Relaxed structures: Na2CdBr4

In Na2CdBr4, every Br atom was replaced by Cl or I. Each began in the structure of Na2CdBr4, and the atoms and the lattice relaxed within its symmetry.

Na2CdBr4 (Cmmm), relaxed in PBEsol+D3(BJ) (our DFT code):
{"group": "Cmmm", "cell": {"a": 8.154, "b": 11.487, "c": 4.009}, "sites": [["Br", "4g", 0.2358, 0.5, 0], ["Br", "4j", 0, 0.2598, 0.5], ["Cd", "2c", 0, 0.5, 0.5], ["Na", "4e", 0.25, 0.25, 0]]}

Na2CdBr4 (Cmmm), relaxed in r2SCAN+D4 (our DFT code):
{"group": "Cmmm", "cell": {"a": 8.369, "b": 11.755, "c": 4.086}, "sites": [["Br", "4g", 0.2309, 0.5, 0], ["Br", "4j", 0, 0.2628, 0.5], ["Cd", "2c", 0, 0.5, 0.5], ["Na", "4e", 0.25, 0.25, 0]]}

Na2CdCl4 (Cmmm), relaxed in PBEsol+D3(BJ) (our DFT code):
{"group": "Cmmm", "cell": {"a": 7.744, "b": 10.968, "c": 3.835}, "sites": [["Cd", "2c", 0, 0.5, 0.5], ["Cl", "4g", 0.2325, 0.5, 0], ["Cl", "4j", 0, 0.2625, 0.5], ["Na", "4e", 0.25, 0.25, 0]]}

Na2CdCl4 (Cmmm), relaxed in r2SCAN+D4 (our DFT code):
{"group": "Cmmm", "cell": {"a": 7.902, "b": 11.162, "c": 3.894}, "sites": [["Cd", "2c", 0, 0.5, 0.5], ["Cl", "4g", 0.229, 0.5, 0], ["Cl", "4j", 0, 0.2645, 0.5], ["Na", "4e", 0.25, 0.25, 0]]}

Na2CdI4 (Cmmm), relaxed in PBEsol (VASP):
{"group": "Cmmm", "cell": {"a": 9.139, "b": 12.665, "c": 4.351}, "sites": [["Cd", "2c", 0, 0.5, 0.5], ["I", "4g", 0.227, 0.5, 0], ["I", "4j", 0, 0.2635, 0.5], ["Na", "4e", 0.25, 0.25, 0]]}

Na2CdI4 (Cmmm), relaxed in PBEsol+D3(BJ) (our DFT code):
{"group": "Cmmm", "cell": {"a": 8.743, "b": 12.267, "c": 4.28}, "sites": [["Cd", "2c", 0, 0.5, 0.5], ["I", "4g", 0.2385, 0.5, 0], ["I", "4j", 0, 0.2568, 0.5], ["Na", "4e", 0.25, 0.25, 0]]}

Na2CdI4 (Cmmm), relaxed in r2SCAN+D4 (our DFT code):
{"group": "Cmmm", "cell": {"a": 9.072, "b": 12.671, "c": 4.391}, "sites": [["Cd", "2c", 0, 0.5, 0.5], ["I", "4g", 0.2316, 0.5, 0], ["I", "4j", 0, 0.2614, 0.5], ["Na", "4e", 0.25, 0.25, 0]]}

Na2CdCl4 (Cmmm), held on the lattice of Na2CdBr4, relaxed in r2SCAN (our DFT code):
{"group": "Cmmm", "cell": {"a": 8.453, "b": 11.841, "c": 4.103}, "sites": [["Cd", "2c", 0, 0.5, 0.5], ["Cl", "4g", 0.209, 0.5, 0], ["Cl", "4j", 0, 0.2769, 0.5], ["Na", "4e", 0.25, 0.25, 0]]}

Na2CdCl4 (Cmmm), held on the lattice of Na2CdBr4, relaxed in PBEsol (VASP):
{"group": "Cmmm", "cell": {"a": 8.452, "b": 11.79, "c": 4.068}, "sites": [["Cd", "2c", 0, 0.5, 0.5], ["Cl", "4g", 0.2075, 0.5, 0], ["Cl", "4j", 0, 0.2773, 0.5], ["Na", "4e", 0.25, 0.25, 0]]}

Na2CdCl4 (Cmmm), held on the lattice of Na2CdBr4, relaxed in PBEsol+D3(BJ) (our DFT code):
{"group": "Cmmm", "cell": {"a": 8.154, "b": 11.485, "c": 4.009}, "sites": [["Cd", "2c", 0, 0.5, 0.5], ["Cl", "4g", 0.2159, 0.5, 0], ["Cl", "4j", 0, 0.2725, 0.5], ["Na", "4e", 0.25, 0.25, 0]]}

Na2CdCl4 (Cmmm), held on the lattice of Na2CdBr4, relaxed in r2SCAN+D4 (our DFT code):
{"group": "Cmmm", "cell": {"a": 8.369, "b": 11.755, "c": 4.086}, "sites": [["Cd", "2c", 0, 0.5, 0.5], ["Cl", "4g", 0.2115, 0.5, 0], ["Cl", "4j", 0, 0.2754, 0.5], ["Na", "4e", 0.25, 0.25, 0]]}
